Relaxed structures from a DFT study of these cases:
- an O vacancy with added NH near the interface of amorphous SiO2 on amorphous InGaZnO4 (model 2)
- an O vacancy near the interface of amorphous SiO2 on amorphous InGaZnO4 (model 2)

They can include metastable forms and reference structures, such as a clean host or a free molecule. Learned potentials proposed many of the starting structures, and made any amorphous part.

A periodic cell (Ga20HIn20NO149Si35Zn20, charge +2), relaxed in r2SCAN:
246
Lattice="11 0 0 0 11 0 0 0 26.7144" pbc="T T T"
In 8.383 5.801 0.037
In 10.971 9.082 0.059
Zn 9.037 1.213 0.222
O 6.993 1.497 0.201
O 3.523 9.071 0.169
Zn 10.776 3.561 0.536
O 7.234 3.992 0.555
O 6.706 6.917 0.753
Zn 5.868 0.168 0.888
O 6.781 9.495 0.903
O 9.723 10.608 1.022
Ga 2.535 10.539 1.097
Zn 2.65 7.576 1.218
O 9.727 7.902 1.329
Zn 2.417 2.549 1.68
O 3.938 6.247 1.698
O 4.225 0.096 1.772
O 9.614 2.49 1.818
O 1.444 9.198 1.824
O 1.095 4.105 1.931
O 9.086 5.39 2.061
O 1.626 0.877 2.177
Zn 10.705 6.624 2.321
In 8.459 9.291 2.274
Zn 10.573 0.744 2.441
In 7.901 3.47 2.551
In 5.703 6.67 2.583
O 1.468 6.849 2.97
O 3.45 3.287 3.097
In 2.805 5.243 3.156
O 6.639 2.064 3.432
Ga 4.557 10.269 3.415
O 7.43 7.67 3.461
In 0.049 3.578 3.62
O 6.764 5.087 3.644
Ga 1.642 8.613 3.631
O 8.915 10.857 3.591
O 3.552 8.749 3.724
Ga 8.495 6.046 3.781
O 6.347 10.207 3.773
Zn 4.828 2.366 4.011
Zn 1.898 0.841 4.257
O 0.126 1.66 4.287
O 9.187 4.111 4.325
O 4.418 6.208 4.442
O 10.027 6.82 4.434
O 3.848 0.609 4.484
Ga 7.35 0.684 4.458
O 0.933 10.014 4.645
O 1.494 4.621 5.06
Zn 6.865 8.688 5.102
Zn 10.085 0.095 5.165
Ga 5.763 5.116 5.31
Ga 3.714 7.662 5.463
O 1.803 7.775 5.569
O 4.609 3.61 5.675
O 8.614 1.335 5.766
Ga 2.737 3.562 6.037
O 5.034 8.94 5.998
In 0.26 6.348 6.053
O 8.26 9.555 6.139
O 6.145 0.941 6.19
In 9.106 3.267 6.244
O 6.624 6.652 6.169
O 2.298 1.765 6.27
O 7.14 4.153 6.413
Ga 1.098 9.464 6.483
In 4.309 10.978 6.457
O 10.959 10.928 6.949
Zn 6.037 2.714 7.134
O 9.62 5.274 7.062
O 3.927 6.653 7.103
Zn 7.785 0.326 7.293
Ga 7.79 5.752 7.309
O 2.693 9.874 7.311
Ga 0.841 1.451 7.423
Zn 5.563 7.687 7.509
O 10.879 8.303 7.477
O 10.687 2.883 7.582
Ga 9.063 8.809 7.574
O 2.64 3.984 7.834
Ga 2.915 5.751 8.296
O 1.087 6.144 8.268
O 8.259 7.329 8.329
O 4.498 0.599 8.537
O 7.581 1.963 8.512
Zn 10.984 4.534 8.573
Zn 3.349 2.351 8.755
O 8.322 10.055 8.8
O 5.18 3.234 8.897
O 1.677 1.374 9.087
O 7.196 5.2 9.068
O 5.393 8.665 9.085
In 3.578 9.728 9.199
Ga 0.618 7.827 9.295
Ga 8.656 2.728 9.832
Ga 8.685 6.189 9.848
In 5.88 1.46 9.927
Ga 5.591 4.772 9.855
O 3.93 5.69 9.871
O 2.451 7.997 9.917
Zn 9.703 10.628 10.045
O 9.545 4.4 10.096
O 0.32 9.594 10.067
O 9.994 1.527 10.163
O 10.294 7.056 10.318
In 7.021 9.014 10.279
Ga 0.705 2.036 10.485
O 1.23 3.813 10.79
O 3.784 2.151 10.915
H 3.418 1.254 11.128
Ga 3.554 7.06 11.142
O 7.752 7.162 11.149
O 3.321 10.506 11.105
O 7.474 2.243 11.208
O 6.067 10.745 11.204
O 8.65 9.788 11.573
Ga 2.914 3.631 11.693
N 5.779 4.781 11.748
In 1.391 10.165 11.707
Zn 10.728 4.726 11.844
O 5.017 7.975 11.923
O 1.045 1.199 12.099
In 9.547 7.974 12.25
O 4.458 4.506 12.34
In 7.547 0.441 12.553
O 2.595 6.481 12.566
Zn 6.933 3.494 12.697
In 4.512 9.869 12.706
In 6.604 6.504 12.825
O 10.446 6.242 12.94
O 0.41 8.892 13.262
O 2.291 3.69 13.387
O 10.245 3.553 13.523
O 6.256 1.957 13.56
O 7.99 4.879 13.594
Zn 1.043 6.837 13.663
O 2.549 10.175 13.668
O 9.115 0.757 13.76
O 8.027 7.76 13.815
In 0.801 2.233 13.897
O 5.789 10.589 14.128
In 3.467 5.256 14.161
O 5.278 6.368 14.463
Si 1.21 9.749 14.459
Si 9.144 4.229 14.554
O 0.264 0.022 14.846
Si 5.703 1.089 14.81
Si 9.613 0.031 15.087
O 4.202 1.536 15.227
O 2.107 6.455 15.304
O 8.985 9.577 15.321
O 8.329 3.097 15.39
Si 8.122 8.217 15.375
O 1.675 2.425 15.669
O 9.885 5.086 15.739
O 3.982 8.272 15.722
Si 5.295 7.322 15.798
O 1.409 8.897 15.793
O 6.58 8.27 15.895
O 6.704 1.18 16.083
Si 3.192 2.453 16.111
O 3.897 4.02 16.096
Si 2.501 7.767 16.193
O 9.34 0.904 16.407
O 8.878 7.294 16.436
Si 8.093 1.936 16.479
O 5.114 6.251 16.994
Si 9.405 5.91 17.07
Si 4.663 4.752 17.404
O 3.162 1.989 17.642
O 5.942 3.891 17.816
O 2.515 7.58 17.763
O 8.224 5.146 17.866
O 8.08 2.504 17.981
O 10.549 6.262 18.158
O 0.751 0.776 18.406
Si 7.424 3.886 18.492
O 3.639 4.835 18.624
Si 2.017 1.783 18.766
O 1.366 3.189 19.224
Si 2.562 7.941 19.34
O 9.883 9.782 19.277
Si 10.852 0.076 19.582
O 3.002 9.464 19.605
Si 10.83 6.574 19.742
O 2.905 1.113 19.944
O 1.107 7.548 19.894
O 7.39 3.909 20.1
Si 3.783 5.424 20.141
O 3.644 7.021 20.079
O 9.892 1.151 20.35
O 0.085 5.142 20.477
O 9.645 7.436 20.452
Si 1.223 3.987 20.627
Si 9.27 9.007 20.618
Si 2.552 10.676 20.589
O 5.237 5.182 20.716
O 0.953 10.588 20.679
O 2.624 4.715 21.003
O 7.675 9.079 20.968
Si 6.51 4.456 21.352
Si 9.371 0.609 21.799
O 0.954 2.864 21.761
O 7.75 0.562 21.914
O 9.799 9.996 21.852
O 3.166 10.632 22.054
O 7.334 5.519 22.217
Si 7.21 10.037 22.224
O 5.939 3.247 22.262
O 5.615 9.912 22.316
O 10.021 1.532 22.954
Si 4.404 10.667 23.059
Si 0.445 2.281 23.167
O 9.604 5.005 23.373
O 8.826 7.427 23.373
O 4.931 1.133 23.471
Si 8.248 5.907 23.488
Si 5.352 2.67 23.629
O 7.795 9.737 23.722
O 1.376 1.241 24.023
O 3.991 3.415 24.183
O 0.47 3.507 24.214
O 0.924 6.045 24.27
Si 8.85 8.694 24.381
O 3.891 9.957 24.411
Si 10.767 4.924 24.461
O 6.488 2.873 24.784
O 3.191 7.386 24.823
O 7.53 5.651 24.888
O 10.272 9.237 24.853
Si 2.03 6.404 25.391
Si 3.992 8.685 25.383
O 5.569 8.327 25.465
Si 1.208 1.291 25.641
Si 3.468 3.562 25.701
O 8.158 8.178 25.799
O 2.734 4.985 25.911
O 10.219 4.945 26.017
O 10.792 1.862 26.195
O 2.394 2.38 26.245
O 1.516 10.835 26.274
Si 6.363 2.947 26.392
Si 6.732 8.256 26.548
O 1.273 7.168 26.608
O 4.752 3.215 26.689

A periodic cell (Ga20HIn20NO149Si35Zn20, charge +3, net moment 1 μB), relaxed in r2SCAN:
246
Lattice="11 0 0 0 11 0 0 0 26.7144" pbc="T T T"
In 8.39 5.772 0.061
In 0.02 9.045 0.076
Zn 9.025 1.214 0.233
O 6.997 1.468 0.18
O 3.528 9.038 0.18
O 7.25 3.96 0.539
Zn 10.745 3.537 0.599
O 6.715 6.896 0.755
Zn 5.88 0.153 0.893
O 6.805 9.478 0.893
Ga 2.564 10.527 1.108
O 9.737 10.602 1.067
Zn 2.655 7.574 1.25
O 9.755 7.879 1.331
Zn 2.358 2.551 1.686
O 3.937 6.233 1.679
O 4.246 0.064 1.788
O 9.573 2.436 1.826
O 1.454 9.195 1.833
O 1.037 4.089 2.011
O 9.094 5.356 2.082
O 1.627 0.851 2.192
Zn 10.711 6.58 2.34
In 8.447 9.219 2.285
Zn 10.576 0.737 2.488
In 7.895 3.454 2.572
In 5.712 6.644 2.575
O 1.501 6.863 2.924
O 3.475 3.291 3.016
In 2.811 5.229 3.163
O 6.611 2.043 3.407
Ga 4.602 10.266 3.444
O 7.46 7.644 3.458
O 9.024 10.83 3.53
O 6.76 5.077 3.631
Ga 1.644 8.613 3.654
O 3.559 8.763 3.701
In 0.039 3.597 3.756
Ga 8.502 5.994 3.818
O 6.418 10.21 3.764
Zn 4.809 2.397 4.011
O 0.137 1.613 4.234
Zn 1.932 0.851 4.304
O 9.145 4.073 4.402
O 4.436 6.234 4.399
O 10.078 6.753 4.411
O 3.885 0.612 4.497
Ga 7.311 0.718 4.489
O 0.917 10.025 4.643
O 1.525 4.65 5.058
Zn 6.92 8.669 5.122
Zn 10.051 10.993 5.207
Ga 5.744 5.153 5.312
Ga 3.739 7.698 5.428
O 1.814 7.787 5.539
O 4.591 3.631 5.632
O 8.651 1.314 5.668
O 5.057 8.997 5.948
O 8.412 9.565 6.032
Ga 2.756 3.632 6.095
In 0.256 6.34 6.099
O 6.659 6.754 6.12
O 6.195 0.969 6.229
O 2.318 1.82 6.237
In 9.023 3.253 6.404
O 7.061 4.249 6.386
In 4.35 0.012 6.487
Ga 1.123 9.475 6.478
O 10.988 10.965 6.936
O 3.982 6.656 7.012
O 9.58 5.305 7.098
Zn 6.074 2.756 7.185
Zn 7.856 0.431 7.334
Ga 7.78 5.828 7.286
O 2.71 9.916 7.28
Ga 0.877 1.491 7.403
O 10.829 2.987 7.467
Zn 5.556 7.739 7.49
O 10.897 8.333 7.454
Ga 9.081 8.867 7.573
O 2.76 4.094 7.873
O 7.952 2.298 8.155
O 1.065 6.114 8.183
Ga 2.949 5.939 8.323
O 8.266 7.408 8.342
O 4.459 0.653 8.55
Zn 0.015 4.517 8.646
Zn 3.349 2.442 8.751
O 8.342 10.138 8.757
O 5.298 3.146 8.958
O 7.212 5.266 9.019
O 5.408 8.773 9.021
O 1.691 1.432 9.071
Ga 0.667 7.835 9.232
In 3.541 9.757 9.2
O 2.567 7.798 9.55
Ga 8.62 2.728 9.804
Ga 5.66 4.741 9.844
O 4.108 5.752 9.789
Ga 8.717 6.191 9.817
O 0.424 9.58 10.049
Zn 9.756 10.584 10.05
O 9.959 1.511 10.133
O 9.5 4.401 10.147
In 5.57 1.407 10.197
O 10.344 7.072 10.274
In 6.974 8.944 10.333
Ga 0.674 1.99 10.479
O 1.067 3.812 10.786
O 3.691 2.455 10.955
O 7.385 2.181 11.104
Ga 3.688 7.11 11.113
O 3.411 10.632 11.077
O 7.877 7.132 11.174
O 6.061 10.683 11.244
H 3.26 1.658 11.337
O 8.663 9.753 11.538
Ga 2.703 3.954 11.662
N 5.952 4.75 11.71
In 1.508 10.084 11.741
O 5.297 7.941 11.823
Zn 10.53 4.592 11.918
O 1.014 1.144 12.062
O 3.103 5.664 12.239
In 9.623 7.99 12.258
O 2.69 8.253 12.275
In 7.523 0.356 12.545
Zn 6.878 3.409 12.724
O 10.848 6.308 12.703
In 6.668 6.46 12.8
In 4.349 9.682 12.768
Zn 1.48 7.085 13.245
O 0.303 9.022 13.32
O 2.597 3.405 13.398
O 6.186 1.87 13.53
O 8.127 4.739 13.494
O 10.368 3.481 13.606
O 9.017 0.736 13.803
O 8.189 7.569 13.832
O 2.436 10.474 13.785
In 0.946 2.087 13.903
O 5.674 10.509 14.119
In 3.463 5.05 14.316
O 5.257 6.236 14.41
Si 1.138 9.85 14.501
Si 9.181 4.101 14.583
Si 5.622 1.002 14.792
O 0.174 0.083 14.963
Si 9.525 0.005 15.125
O 2.164 6.52 15.072
O 4.148 1.492 15.251
O 8.956 9.518 15.289
O 8.299 3.027 15.413
Si 8.177 8.118 15.367
O 4.023 8.247 15.622
O 1.656 2.491 15.721
O 9.856 5.04 15.736
Si 5.294 7.24 15.723
O 6.604 8.147 15.778
O 1.431 8.917 15.768
O 6.616 1.143 16.068
Si 2.524 7.775 16.083
Si 3.168 2.389 16.169
O 3.896 3.959 16.164
O 9.21 0.806 16.475
Si 8.001 1.872 16.508
O 8.896 7.262 16.503
O 5.085 6.212 16.952
Si 9.403 5.848 17.087
Si 4.656 4.735 17.45
O 3.153 1.923 17.693
O 2.547 7.513 17.651
O 5.923 3.878 17.869
O 8.216 5.085 17.872
O 8.005 2.444 18.008
O 10.553 6.161 18.173
O 0.735 0.767 18.435
Si 7.41 3.848 18.524
O 3.622 4.825 18.654
Si 2.004 1.754 18.82
Si 2.564 7.916 19.23
O 1.388 3.177 19.271
O 9.851 9.765 19.29
O 2.98 9.45 19.494
Si 10.841 0.04 19.596
Si 10.842 6.54 19.737
O 1.111 7.53 19.792
O 2.879 1.074 20.003
O 3.635 7.03 20.029
O 7.39 3.888 20.13
Si 3.784 5.44 20.16
O 9.91 1.123 20.388
O 0.116 5.14 20.524
O 9.668 7.41 20.46
Si 9.273 8.976 20.633
Si 2.543 10.598 20.565
Si 1.249 3.983 20.67
O 5.254 5.225 20.716
O 0.945 10.5 20.666
O 2.649 4.721 21.044
O 7.68 9.036 20.998
Si 6.5 4.461 21.361
Si 9.383 0.576 21.83
O 0.975 2.861 21.805
O 7.761 0.53 21.946
O 9.802 9.959 21.878
O 3.165 10.486 22.026
O 7.348 5.513 22.224
Si 7.216 10.006 22.242
O 5.897 3.267 22.267
O 5.625 9.88 22.342
O 10.036 1.499 22.984
Si 4.387 10.627 23.044
Si 0.457 2.256 23.195
O 4.87 1.122 23.409
O 9.601 4.954 23.41
O 8.88 7.398 23.399
Si 8.273 5.889 23.48
Si 5.313 2.649 23.616
O 7.792 9.696 23.746
O 1.388 1.214 24.052
O 3.961 3.39 24.198
O 0.472 3.471 24.259
O 0.915 6.019 24.299
Si 8.86 8.674 24.398
O 3.896 9.947 24.427
Si 10.771 4.886 24.497
O 6.462 2.839 24.767
O 3.192 7.364 24.827
O 7.532 5.649 24.887
O 10.26 9.259 24.901
Si 2.036 6.382 25.405
Si 3.995 8.663 25.383
O 5.573 8.303 25.468
Si 1.209 1.272 25.666
Si 3.465 3.542 25.721
O 8.169 8.123 25.805
O 2.731 4.967 25.937
O 10.215 4.916 26.051
O 10.794 1.834 26.235
O 2.388 2.365 26.28
O 1.524 10.812 26.299
Si 6.363 2.922 26.379
Si 6.738 8.233 26.545
O 1.286 7.162 26.619
O 4.759 3.197 26.693

A periodic cell (Ga20HIn20NO149Si35Zn20, charge +3, net moment 1 μB), relaxed in r2SCAN:
246
Lattice="11 0 0 0 11 0 0 0 26.7144" pbc="T T T"
In 8.375 5.732 0.035
In 0.003 9.048 0.058
Zn 9.022 1.205 0.222
O 6.999 1.451 0.166
O 3.525 9.005 0.195
O 7.24 3.941 0.537
Zn 10.745 3.529 0.597
O 6.723 6.879 0.75
Zn 5.899 0.139 0.902
O 6.812 9.459 0.9
Ga 2.573 10.535 1.105
O 9.731 10.598 1.062
Zn 2.636 7.592 1.273
O 9.779 7.891 1.344
Zn 2.36 2.549 1.666
O 3.929 6.256 1.655
O 4.255 0.049 1.776
O 9.569 2.431 1.808
O 1.459 9.197 1.831
O 1.042 4.092 2.009
O 9.099 5.349 2.052
O 1.64 0.846 2.192
Zn 10.728 6.552 2.298
In 8.46 9.216 2.291
Zn 10.579 0.753 2.473
In 7.897 3.443 2.566
In 5.721 6.648 2.564
O 3.536 3.31 2.923
O 1.529 6.876 2.876
In 2.833 5.22 3.164
O 6.613 2.028 3.388
Ga 4.605 10.269 3.446
O 7.478 7.639 3.457
O 9.029 10.839 3.528
O 6.765 5.075 3.604
Ga 1.628 8.623 3.666
O 3.543 8.777 3.69
O 6.421 10.201 3.744
In 0.053 3.61 3.763
Ga 8.518 5.988 3.791
Zn 4.812 2.402 3.984
O 0.149 1.629 4.231
Zn 1.934 0.864 4.311
O 9.147 4.074 4.38
O 4.444 6.254 4.364
O 10.123 6.721 4.362
O 3.89 0.624 4.483
Ga 7.306 0.709 4.483
O 0.89 10.039 4.634
O 1.56 4.653 5.031
Zn 6.912 8.667 5.122
Zn 10.058 0.012 5.194
Ga 5.745 5.151 5.287
Ga 3.738 7.721 5.408
O 1.796 7.792 5.503
O 8.659 1.314 5.649
O 4.58 3.646 5.575
O 5.055 9.018 5.94
O 8.417 9.558 6.013
Ga 2.772 3.632 6.107
In 0.252 6.338 6.098
O 6.638 6.747 6.1
O 6.211 0.959 6.212
O 2.337 1.817 6.223
O 7.066 4.24 6.347
In 9.047 3.264 6.391
In 4.337 0.055 6.497
Ga 1.099 9.484 6.472
O 10.987 10.992 6.924
O 3.96 6.669 6.965
O 9.567 5.324 7.068
Zn 6.13 2.73 7.173
O 2.7 9.91 7.237
Zn 7.874 0.433 7.336
Ga 7.762 5.821 7.265
Ga 0.897 1.509 7.404
O 10.885 3.031 7.405
O 10.88 8.337 7.436
Zn 5.541 7.731 7.482
Ga 9.053 8.849 7.566
O 2.789 4.112 7.873
O 8.024 2.303 8.111
O 1.054 6.103 8.156
Ga 2.947 5.963 8.3
O 8.207 7.407 8.323
O 4.451 0.63 8.565
Zn 0.013 4.508 8.666
O 8.341 10.132 8.746
Zn 3.351 2.51 8.862
O 5.362 3.101 8.893
O 7.224 5.226 8.991
O 5.375 8.719 9.043
O 1.697 1.436 9.068
Ga 0.637 7.826 9.222
In 3.525 9.76 9.156
O 2.547 7.786 9.497
O 4.189 5.842 9.704
Ga 8.624 2.697 9.798
Ga 5.652 4.689 9.782
Ga 8.701 6.165 9.792
Zn 9.761 10.565 10.042
O 9.98 1.491 10.109
O 9.507 4.377 10.132
O 0.43 9.562 10.06
O 10.306 7.056 10.22
In 5.415 1.399 10.332
In 6.959 8.924 10.329
Ga 0.699 1.952 10.508
O 1.069 3.793 10.81
O 3.778 2.605 10.856
Ga 3.713 7.178 11.013
O 7.384 2.132 11.081
O 3.416 10.477 11.076
O 7.843 7.072 11.171
O 6.052 10.65 11.271
O 8.665 9.707 11.514
Ga 2.718 3.757 11.689
N 5.959 4.744 11.665
O 5.301 7.922 11.839
In 1.514 10.061 11.759
Zn 10.569 4.631 11.91
H 4.559 5.247 12.011
O 0.954 1.105 12.108
O 3.565 5.454 12.179
In 9.622 7.927 12.216
O 2.65 8.073 12.277
In 7.549 0.346 12.507
Zn 6.916 3.396 12.662
O 10.78 6.286 12.803
In 6.688 6.456 12.849
In 4.362 9.643 12.781
Zn 1.332 7.156 13.359
O 0.302 9.013 13.359
O 6.197 1.866 13.498
O 2.363 3.572 13.452
O 8.054 4.78 13.537
O 10.271 3.473 13.586
O 9.022 0.709 13.795
O 8.169 7.623 13.83
O 2.465 10.393 13.785
In 0.834 2.104 13.922
O 5.66 10.503 14.133
In 3.394 5.075 14.402
O 5.223 6.238 14.427
Si 1.147 9.85 14.525
Si 9.133 4.122 14.587
Si 5.622 1.007 14.766
O 0.177 0.084 14.969
Si 9.523 0.002 15.131
O 2.127 6.55 15.125
O 4.147 1.525 15.211
O 8.951 9.526 15.348
O 8.248 3.044 15.409
Si 8.171 8.126 15.378
O 1.638 2.438 15.723
Si 5.283 7.234 15.747
O 4.019 8.251 15.661
O 9.843 5.018 15.753
O 6.599 8.129 15.803
O 1.431 8.949 15.82
O 6.603 1.141 16.055
Si 2.518 7.802 16.133
Si 3.15 2.361 16.165
O 3.855 3.949 16.19
O 9.213 0.842 16.459
Si 7.981 1.88 16.498
O 8.898 7.25 16.494
O 5.061 6.197 16.966
Si 9.387 5.839 17.093
Si 4.632 4.723 17.472
O 3.148 1.88 17.686
O 2.544 7.517 17.694
O 5.899 3.864 17.883
O 8.188 5.088 17.874
O 7.988 2.442 18.002
O 10.535 6.149 18.184
O 0.727 0.742 18.446
Si 7.393 3.842 18.523
O 3.601 4.821 18.675
Si 2 1.729 18.82
O 1.388 3.157 19.262
Si 2.548 7.904 19.276
O 9.848 9.742 19.301
O 2.968 9.435 19.541
Si 10.829 0.024 19.608
Si 10.824 6.521 19.748
O 1.09 7.514 19.819
O 2.873 1.061 20.011
O 7.382 3.878 20.129
O 3.613 7.013 20.076
Si 3.767 5.421 20.186
O 9.885 1.103 20.389
O 0.103 5.114 20.523
O 9.647 7.388 20.47
Si 9.256 8.956 20.64
Si 2.527 10.596 20.594
Si 1.236 3.956 20.665
O 5.24 5.205 20.731
O 0.929 10.503 20.692
O 7.661 9.021 20.999
O 2.632 4.691 21.061
Si 6.496 4.445 21.363
Si 9.362 0.559 21.833
O 0.954 2.825 21.79
O 9.78 9.942 21.885
O 7.74 0.514 21.95
O 3.144 10.493 22.059
O 7.345 5.499 22.22
Si 7.197 9.989 22.245
O 5.9 3.241 22.262
O 5.605 9.864 22.349
O 10.017 1.482 22.987
Si 4.377 10.616 23.064
Si 0.442 2.234 23.187
O 4.867 1.107 23.431
O 9.604 4.95 23.401
O 8.876 7.388 23.394
Si 8.268 5.877 23.478
Si 5.314 2.636 23.615
O 7.774 9.678 23.748
O 1.376 1.193 24.043
O 3.962 3.386 24.189
O 0.472 3.456 24.243
O 0.92 6.005 24.301
Si 8.856 8.663 24.39
Si 10.773 4.873 24.487
O 3.892 9.931 24.45
O 6.465 2.828 24.762
O 3.199 7.342 24.836
O 7.522 5.633 24.876
O 10.259 9.258 24.88
Si 2.035 6.365 25.413
Si 4.001 8.638 25.391
O 5.579 8.293 25.477
Si 1.207 1.258 25.657
Si 3.464 3.528 25.712
O 8.182 8.117 25.807
O 2.728 4.949 25.943
O 10.219 4.9 26.041
O 10.797 1.821 26.231
O 2.388 2.348 26.265
O 1.529 10.799 26.296
Si 6.36 2.902 26.372
Si 6.752 8.22 26.547
O 1.285 7.155 26.623
O 4.756 3.176 26.682

A periodic cell (Ga20HIn20NO149Si35Zn20, charge +3, net moment 1 μB), relaxed in r2SCAN:
246
Lattice="11 0 0 0 11 0 0 0 26.7144" pbc="T T T"
In 8.35 5.781 0.062
In 0.023 9.026 0.071
O 3.475 9.105 0.056
Zn 9.016 1.214 0.241
O 6.985 1.468 0.218
Zn 10.722 3.55 0.601
O 7.218 3.964 0.583
O 6.629 6.904 0.718
Zn 5.852 0.157 0.913
O 6.758 9.475 0.91
Ga 2.542 10.518 1.094
O 9.733 10.597 1.064
Zn 2.688 7.578 1.184
O 9.745 7.87 1.32
Zn 2.343 2.545 1.691
O 3.919 6.239 1.713
O 4.222 0.03 1.811
O 9.572 2.429 1.845
O 1.487 9.157 1.83
O 1.023 4.071 2.013
O 9.07 5.362 2.083
O 1.609 0.842 2.188
Zn 10.693 6.578 2.35
In 8.428 9.208 2.26
Zn 10.564 0.713 2.497
In 7.885 3.44 2.588
In 5.696 6.641 2.584
O 3.448 3.28 3.04
O 1.455 6.822 2.986
In 2.791 5.228 3.177
O 6.602 2.03 3.441
O 7.439 7.637 3.44
Ga 4.59 10.24 3.466
O 9.01 10.807 3.522
O 6.748 5.065 3.642
Ga 1.678 8.565 3.646
O 3.584 8.723 3.749
In 0.036 3.554 3.754
Ga 8.482 5.993 3.822
O 6.403 10.193 3.795
Zn 4.788 2.373 4.014
O 0.135 1.57 4.248
Zn 1.93 0.801 4.294
O 9.147 4.058 4.403
O 10.03 6.761 4.449
O 3.881 0.583 4.529
Ga 7.306 0.693 4.505
O 4.416 6.199 4.457
O 0.944 9.97 4.651
O 1.509 4.6 5.093
Zn 6.915 8.651 5.121
Zn 10.043 10.952 5.209
Ga 5.74 5.112 5.319
Ga 3.757 7.66 5.502
O 4.589 3.589 5.65
O 1.846 7.734 5.589
O 8.644 1.296 5.679
O 5.069 8.963 6.013
O 8.421 9.547 6.016
Ga 2.758 3.584 6.116
In 0.268 6.305 6.072
O 6.675 6.733 6.099
O 6.192 0.916 6.282
O 2.331 1.768 6.281
In 9.02 3.237 6.395
O 7.051 4.222 6.412
Ga 1.143 9.435 6.483
In 4.325 10.988 6.535
O 10.992 10.924 6.946
O 9.575 5.296 7.11
O 4.036 6.626 7.139
Zn 6.088 2.692 7.194
Ga 7.782 5.819 7.273
O 2.723 9.821 7.323
Zn 7.876 0.449 7.358
Ga 0.855 1.47 7.401
O 10.83 2.98 7.448
Zn 5.639 7.721 7.528
O 10.919 8.3 7.463
Ga 9.124 8.852 7.531
O 2.782 4.045 7.9
O 8.016 2.316 8.178
O 1.055 6.085 8.201
O 8.255 7.434 8.323
Ga 2.922 5.883 8.358
O 4.396 0.559 8.626
Zn 10.918 4.527 8.617
O 8.466 10.157 8.743
Zn 3.314 2.359 8.805
O 5.327 2.993 8.958
O 7.11 5.367 9.003
O 1.6 1.411 9.096
O 5.483 8.708 9.099
Ga 0.672 7.795 9.244
In 3.584 9.627 9.227
O 2.615 7.652 9.635
Ga 5.635 4.593 9.739
Ga 8.673 6.27 9.828
Ga 8.566 2.78 9.853
Zn 9.965 10.621 9.948
O 3.898 5.427 10.007
O 0.603 9.576 10.018
O 9.443 4.475 10.138
In 7.143 9.084 10.246
O 9.9 1.566 10.33
O 10.329 7.099 10.284
In 5.244 1.288 10.464
Ga 0.69 2.041 10.531
O 1.046 3.871 10.804
O 3.602 2.541 10.937
O 3.588 10.482 11.141
O 7.296 2.364 11.185
Ga 2.873 4.16 11.165
O 7.861 7.25 11.197
Ga 3.544 7.061 11.272
O 6.281 10.71 11.308
O 8.872 9.841 11.485
N 6.133 4.898 11.563
In 1.603 10.112 11.777
Zn 10.597 4.809 11.851
O 5.163 7.774 11.944
O 1.004 1.122 12.077
In 9.686 8.047 12.278
In 7.905 0.561 12.352
O 2.809 5.562 12.371
O 2.579 8.205 12.407
Zn 6.734 3.409 12.924
O 10.693 6.355 12.922
In 6.735 6.573 12.886
In 4.37 9.553 12.916
H 4.341 2.854 13.147
O 4.783 3.703 13.286
Zn 1.383 6.994 13.385
O 0.273 9.2 13.366
O 6.479 1.603 13.591
O 10.254 3.592 13.594
O 7.959 4.828 13.599
O 9.4 0.805 13.782
O 2.523 10.464 13.842
In 0.513 1.972 13.857
O 8.188 7.75 13.878
In 3.588 5.077 14.295
O 5.617 10.319 14.327
O 5.337 6.345 14.476
Si 1.221 9.851 14.545
O 2.24 2.991 14.551
Si 9.091 4.194 14.608
Si 5.769 0.829 14.854
O 2.245 6.447 15.14
O 0.344 0.121 15.162
Si 9.663 0.062 15.197
O 4.334 1.498 15.259
O 8.22 3.059 15.384
Si 8.205 8.222 15.435
O 8.941 9.659 15.381
Si 3.207 2.509 15.777
O 9.799 5.047 15.796
Si 5.351 7.276 15.831
O 4.048 8.245 15.756
O 1.454 8.838 15.763
O 6.666 8.172 15.95
Si 2.551 7.715 16.146
O 6.734 1.036 16.154
O 3.961 3.972 16.166
O 9.344 0.981 16.458
Si 8.039 1.926 16.531
O 9.017 7.351 16.501
O 2.351 1.998 17.012
O 5.129 6.201 17.021
Si 9.385 5.911 17.126
Si 4.685 4.717 17.473
O 2.498 7.436 17.709
O 5.936 3.844 17.912
O 8.144 5.204 17.891
O 8.089 2.542 18.009
O 10.541 6.142 18.221
O 0.453 0.738 18.301
Si 1.737 1.734 18.488
Si 7.428 3.909 18.554
O 3.61 4.751 18.642
O 1.269 3.118 19.176
Si 2.542 7.846 19.286
O 9.827 9.686 19.319
O 2.874 1 19.383
O 2.999 9.37 19.509
Si 10.747 0.018 19.577
Si 10.829 6.493 19.793
O 1.088 7.497 19.867
O 3.595 6.929 20.072
O 7.426 3.921 20.158
Si 3.756 5.337 20.164
Si 2.583 10.706 20.332
O 9.817 1.083 20.38
O 0.099 5.068 20.534
O 9.653 7.35 20.521
Si 1.201 3.874 20.616
O 0.99 10.631 20.556
O 5.22 5.121 20.726
Si 9.265 8.918 20.68
O 2.618 4.571 20.997
O 7.675 8.982 21.029
Si 6.499 4.433 21.397
O 0.944 2.733 21.735
Si 9.341 0.539 21.838
O 3.285 10.892 21.758
O 7.723 0.483 21.938
O 9.824 9.938 21.879
Si 7.172 9.966 22.243
O 5.937 3.203 22.285
O 7.285 5.521 22.265
O 5.579 9.847 22.276
Si 4.36 10.669 22.932
O 9.993 1.473 22.98
Si 0.425 2.216 23.167
O 9.565 4.962 23.399
O 8.845 7.395 23.422
O 4.95 1.062 23.505
Si 8.228 5.884 23.523
Si 5.35 2.612 23.65
O 7.754 9.688 23.744
O 1.35 1.191 24.046
O 3.976 3.343 24.196
O 0.453 3.468 24.182
O 3.72 9.851 24.174
O 0.9 5.998 24.287
Si 8.82 8.67 24.416
Si 10.742 4.873 24.474
O 6.482 2.841 24.803
O 3.203 7.316 24.806
O 7.499 5.64 24.919
O 10.226 9.257 24.909
Si 3.941 8.69 25.272
Si 2.03 6.354 25.385
O 5.542 8.426 25.413
Si 1.168 1.27 25.661
Si 3.455 3.511 25.712
O 8.122 8.157 25.825
O 2.723 4.937 25.917
O 10.193 4.899 26.032
O 10.759 1.858 26.213
O 2.366 2.344 26.266
O 1.46 10.815 26.308
Si 6.351 2.92 26.411
Si 6.672 8.255 26.527
O 1.289 7.144 26.6
O 4.738 3.169 26.701
